Relaxed point defects in Sn2WO5 (P21/c)

Each is one defect in a periodic cell, named by the atoms that it adds and removes. Nearby atoms may have rearranged, and its site needn't be the most stable one. Unless it was free, the lattice is the bulk crystal's, which may come from another functional.

One interstitial Li atom (LiO80Sn32W16, charge +1), loosely relaxed in r2SCAN+rVV10:
129
Lattice="4.3439 0 -9.6803 0 13.6506 0 11.5424 0 9.6133" pbc="T T T"
Sn 4.331 2.021 -8.659
O 6.295 10.152 -7.6
Sn 6.467 12.355 -7.395
O 4.482 3.196 -6.872
Sn 4.555 5.429 -6.817
O 5.726 7.716 -6.787
O 3.952 0.748 -6.044
W 5.996 9.193 -5.868
O 6.34 5.213 -5.642
O 7.889 9.315 -5.639
O 4.248 9.831 -5.644
Sn 8.245 2.01 -5.26
W 4.139 2.257 -5.208
O 6.304 11.233 -5.062
O 2.369 2.876 -4.981
O 5.994 2.42 -4.698
O 9.913 10.644 -4.693
W 8.164 11.307 -4.506
Sn 4.024 11.638 -4.392
O 4.377 4.316 -4.286
O 8.007 3.856 -4.072
O 5.944 8.432 -4.104
W 6.232 4.445 -3.861
Sn 2.166 4.74 -3.821
Sn 10.14 4.798 -3.836
O 8.408 12.819 -3.702
O 4.002 1.505 -3.391
O 6.437 5.969 -2.978
Sn 7.674 8.091 -2.859
O 7.75 10.373 -2.883
O 12.132 10.345 -2.751
Sn 4.351 8.141 -2.682
Sn 12.294 8.208 -2.681
O 4.166 10.276 -2.679
Sn 5.775 1.383 -2.233
O 5.932 3.521 -2.163
O 10.257 3.594 -2.068
Sn 2.42 1.327 -1.964
Sn 10.342 1.351 -2
O 2.325 3.569 -2.032
O 11.568 12.778 -1.953
O 3.627 12.733 -1.844
O 6.074 8.337 -1.458
O 14.052 8.345 -1.509
O 9.663 6.029 -1.256
O 1.731 6.006 -1.229
W 11.79 11.276 -1.062
Sn 7.909 11.59 -1.098
W 3.85 11.209 -0.999
O 10.024 10.653 -0.873
O 4.202 1.592 -0.788
O 12.126 1.61 -0.84
O 2.083 10.583 -0.83
O 5.711 11.125 -0.59
O 13.651 11.162 -0.628
Sn 13.997 4.817 -0.483
W 1.947 4.507 -0.382
W 9.894 4.531 -0.409
Sn 6.063 4.813 -0.426
O 0.189 3.865 -0.16
O 8.131 3.882 -0.184
O 12.043 9.236 -0.212
O 4.122 9.234 0.038
O 3.804 4.369 0.146
O 11.752 4.399 0.097
O 7.756 9.747 0.077
O 15.656 9.748 0.071
Sn 1.732 8.759 0.344
W 13.884 9.107 0.307
Sn 9.824 8.809 0.363
W 6.017 9.087 0.368
O 10.153 2.477 0.525
O 2.212 2.454 0.556
O 13.786 2.98 0.734
O 11.67 12.027 0.72
O 5.835 2.979 0.782
O 3.72 11.919 0.823
W 12.014 2.367 0.941
Sn 7.964 2.037 0.997
W 4.064 2.369 0.983
O 6.31 7.592 1.196
O 14.106 7.61 1.152
O 1.794 5.265 1.434
O 9.753 5.282 1.404
O 12.244 0.856 1.822
O 4.292 0.838 1.871
Sn 13.453 12.305 1.882
Sn 5.525 12.475 1.899
O 5.729 10.031 2.049
O 13.543 10.05 1.961
O 9.937 10.13 2.089
Li 3.788 10.159 2.058
Sn 10.118 12.268 2.187
Sn 11.538 5.426 2.547
O 11.709 3.29 2.637
Sn 3.564 5.427 2.591
O 3.75 3.288 2.679
O 8.095 3.226 2.77
Sn 8.196 5.467 2.854
O 9.428 7.69 2.895
O 3.978 12.016 3.314
O 11.897 12.106 3.332
O 7.444 0.802 3.571
Sn 13.683 8.856 3.734
Sn 5.893 8.818 3.821
W 9.658 9.194 3.78
O 9.983 5.191 4.01
O 7.876 9.8 4.011
O 11.504 9.304 4.198
Sn 11.821 1.961 4.353
W 7.711 2.292 4.424
O 5.958 2.964 4.65
O 9.894 11.23 4.632
O 9.566 2.396 4.937
O 13.515 10.711 4.93
W 11.751 11.358 5.153
Sn 7.656 11.647 5.208
O 7.994 4.34 5.362
O 11.617 3.783 5.584
O 9.526 8.424 5.56
W 9.856 4.427 5.785
O 11.98 12.855 5.997
O 7.556 1.533 6.235
O 10.109 5.932 6.673
Sn 11.281 8.139 6.747
O 11.372 10.413 6.796
Sn 9.337 1.368 7.38
O 9.526 3.503 7.477
Sn 11.503 11.597 8.572

One interstitial Li atom (LiO80Sn32W16, charge +1), loosely relaxed in HSE06:
129
Lattice="4.3439 0 -9.6803 0 13.6506 0 11.5424 0 9.6133" pbc="T T T"
Sn 4.338 2.03 -8.65
O 6.292 10.153 -7.588
Sn 6.473 12.324 -7.411
O 4.47 3.187 -6.858
Sn 4.567 5.416 -6.812
O 5.715 7.726 -6.762
O 3.935 0.749 -6.027
W 6 9.199 -5.863
O 6.342 5.182 -5.649
O 7.881 9.312 -5.636
O 4.261 9.857 -5.649
Sn 8.243 2.019 -5.258
W 4.134 2.252 -5.201
O 6.319 11.229 -5.051
O 2.377 2.879 -4.963
O 5.981 2.408 -4.699
O 9.91 10.655 -4.725
W 8.167 11.309 -4.514
Sn 4.027 11.635 -4.39
O 4.384 4.309 -4.28
O 8.001 3.85 -4.085
O 5.937 8.457 -4.099
W 6.233 4.433 -3.868
Sn 2.175 4.734 -3.809
Sn 10.151 4.783 -3.834
O 8.397 12.821 -3.727
O 3.997 1.503 -3.389
O 6.428 5.956 -3.006
Sn 7.66 8.1 -2.864
O 7.783 10.377 -2.894
Sn 4.344 8.149 -2.682
Sn 12.301 8.205 -2.686
O 4.131 10.273 -2.667
O 12.103 10.334 -2.736
Sn 5.764 1.385 -2.241
O 5.955 3.513 -2.178
O 10.243 3.604 -2.053
Sn 2.42 1.35 -1.96
Sn 10.348 1.373 -1.998
O 2.308 3.574 -2.018
O 11.572 12.765 -1.925
O 3.636 12.729 -1.823
O 6.06 8.328 -1.47
O 14.05 8.344 -1.512
O 1.748 6.007 -1.205
O 9.681 6.037 -1.234
W 11.784 11.263 -1.056
Sn 7.897 11.569 -1.098
W 3.844 11.208 -0.996
O 4.197 1.623 -0.801
O 12.121 1.64 -0.846
O 2.083 10.599 -0.808
O 10.027 10.652 -0.848
O 5.698 11.11 -0.602
O 13.643 11.144 -0.639
Sn 14.002 4.801 -0.485
W 1.952 4.512 -0.368
W 9.901 4.541 -0.401
Sn 6.065 4.798 -0.435
O 8.142 3.9 -0.162
O 12.048 9.223 -0.21
O 0.201 3.871 -0.136
O 4.121 9.232 0.028
O 3.799 4.372 0.146
O 11.749 4.406 0.098
O 7.737 9.724 0.059
O 15.646 9.743 0.054
W 13.877 9.101 0.299
Sn 1.71 8.784 0.353
Sn 9.813 8.818 0.374
W 5.998 9.077 0.353
O 10.159 2.493 0.53
O 2.222 2.458 0.56
O 13.782 2.976 0.724
O 11.677 11.998 0.728
O 5.831 2.974 0.766
O 3.727 11.916 0.824
W 12.016 2.377 0.937
Sn 7.98 2.05 0.999
W 4.07 2.372 0.974
O 14.105 7.608 1.132
O 6.261 7.582 1.172
O 1.801 5.259 1.442
O 9.758 5.284 1.41
O 4.299 0.835 1.833
O 12.229 0.865 1.796
O 13.559 10.043 1.946
Sn 13.444 12.295 1.883
Sn 5.51 12.487 1.894
O 5.706 10.012 2.031
Li 3.849 10.139 2.053
O 9.917 10.136 2.107
Sn 10.124 12.267 2.177
O 11.729 3.296 2.624
Sn 3.566 5.411 2.595
Sn 11.529 5.425 2.557
O 3.772 3.274 2.665
O 8.079 3.215 2.785
Sn 8.199 5.444 2.853
O 9.453 7.7 2.928
O 3.974 12.013 3.306
O 11.889 12.115 3.327
O 7.48 0.79 3.596
Sn 13.686 8.882 3.733
Sn 5.906 8.825 3.822
W 9.666 9.205 3.788
O 9.973 5.163 4.003
O 7.883 9.796 4.02
O 11.508 9.321 4.197
Sn 11.825 1.98 4.35
W 7.72 2.281 4.436
O 9.901 11.235 4.636
O 5.97 2.941 4.67
O 9.565 2.391 4.941
O 13.511 10.745 4.906
W 11.748 11.373 5.144
Sn 7.66 11.637 5.22
O 7.998 4.325 5.37
O 11.611 3.793 5.569
O 9.535 8.46 5.572
W 9.855 4.422 5.782
O 11.956 12.867 5.977
O 7.563 1.529 6.242
O 10.095 5.928 6.646
Sn 11.277 8.164 6.748
O 11.395 10.427 6.783
Sn 9.333 1.374 7.389
O 9.55 3.5 7.466
Sn 11.48 11.596 8.564

One interstitial Li atom (LiO80Sn32W16, atomic moments summing to 0.9 μB), loosely relaxed in HSE06:
129
Lattice="4.3439 0 -9.6803 0 13.6506 0 11.5424 0 9.6133" pbc="T T T"
Sn 4.336 2.036 -8.644
O 6.262 10.152 -7.601
Sn 6.503 12.33 -7.44
O 4.464 3.194 -6.854
Sn 4.572 5.439 -6.815
O 5.716 7.715 -6.768
O 8.313 12.008 -6.372
O 3.928 0.76 -6.034
W 5.995 9.197 -5.875
O 7.875 9.314 -5.653
O 6.339 5.179 -5.648
O 4.249 9.841 -5.648
Sn 8.24 2.015 -5.276
W 4.128 2.257 -5.2
O 6.301 11.22 -5.053
O 2.371 2.883 -4.963
O 5.974 2.399 -4.7
O 9.901 10.678 -4.706
W 8.156 11.325 -4.52
Sn 4.043 11.626 -4.391
O 4.381 4.3 -4.274
O 7.999 3.841 -4.083
O 5.938 8.45 -4.12
W 6.231 4.425 -3.869
Sn 2.173 4.734 -3.797
Sn 10.131 4.776 -3.819
O 8.367 12.84 -3.737
O 3.99 1.495 -3.39
O 6.432 5.937 -3.005
Sn 7.67 8.135 -2.871
O 7.767 10.389 -2.906
Sn 4.349 8.146 -2.683
Sn 12.304 8.228 -2.665
O 4.15 10.275 -2.686
O 12.127 10.356 -2.74
Sn 5.761 1.371 -2.242
O 5.951 3.5 -2.178
Sn 2.43 1.301 -1.953
Sn 10.357 1.342 -1.988
O 2.292 3.557 -2.017
O 10.236 3.591 -2.043
O 11.584 12.782 -1.926
O 3.641 12.706 -1.804
O 6.07 8.303 -1.508
O 14.071 8.359 -1.516
O 1.744 5.994 -1.218
O 9.657 6.017 -1.231
W 11.8 11.277 -1.051
Sn 7.886 11.531 -1.064
W 3.847 11.165 -0.987
O 10.054 10.665 -0.858
O 4.194 1.616 -0.798
O 12.126 1.638 -0.833
O 2.059 10.605 -0.839
O 5.7 11.075 -0.577
O 13.655 11.176 -0.624
Sn 13.999 4.806 -0.476
W 1.948 4.502 -0.376
W 9.886 4.526 -0.393
Sn 6.055 4.786 -0.435
O 8.134 3.881 -0.156
O 12.075 9.251 -0.235
O 0.192 3.875 -0.134
O 4.048 9.241 0.004
O 7.802 9.725 0.028
O 3.79 4.381 0.14
O 11.736 4.409 0.108
O 15.646 9.766 0.054
Sn 1.744 8.785 0.33
W 5.989 9.008 0.338
W 13.889 9.12 0.294
Sn 9.742 8.839 0.362
O 10.158 2.485 0.541
O 2.209 2.461 0.563
O 13.773 2.988 0.732
O 11.678 12.016 0.73
O 5.825 2.961 0.774
O 3.734 11.896 0.825
W 12.009 2.382 0.946
Sn 7.954 2.038 1.017
W 4.057 2.361 0.979
O 14.103 7.624 1.128
O 6.276 7.56 1.237
O 1.794 5.261 1.438
O 9.74 5.278 1.417
O 12.233 0.878 1.813
O 4.243 0.853 1.853
O 13.559 10.056 1.949
Sn 5.576 12.291 1.891
Sn 13.453 12.291 1.881
Li 3.824 10.079 2.014
O 5.698 10.066 2.085
O 9.919 10.14 2.113
Sn 10.123 12.265 2.181
Sn 11.518 5.434 2.549
O 11.722 3.306 2.634
Sn 3.561 5.42 2.585
O 3.77 3.294 2.665
O 8.071 3.22 2.794
Sn 8.187 5.469 2.862
O 9.415 7.706 2.935
O 11.894 12.112 3.325
O 7.489 0.796 3.609
Sn 13.69 8.882 3.727
Sn 5.885 8.843 3.804
W 9.652 9.213 3.791
O 9.967 5.175 4.01
O 7.884 9.816 4.034
O 11.496 9.322 4.203
Sn 11.823 1.993 4.357
W 7.719 2.288 4.443
O 9.903 11.244 4.635
O 5.968 2.937 4.68
O 9.564 2.402 4.95
O 13.504 10.733 4.908
W 11.751 11.372 5.14
Sn 7.653 11.645 5.221
O 7.993 4.332 5.378
O 11.604 3.804 5.577
O 9.531 8.463 5.574
W 9.847 4.431 5.784
O 11.97 12.867 5.971
O 7.567 1.538 6.255
O 10.083 5.933 6.653
Sn 11.284 8.182 6.736
O 11.391 10.434 6.783
Sn 9.339 1.385 7.396
O 9.543 3.51 7.475
Sn 11.515 11.601 8.569
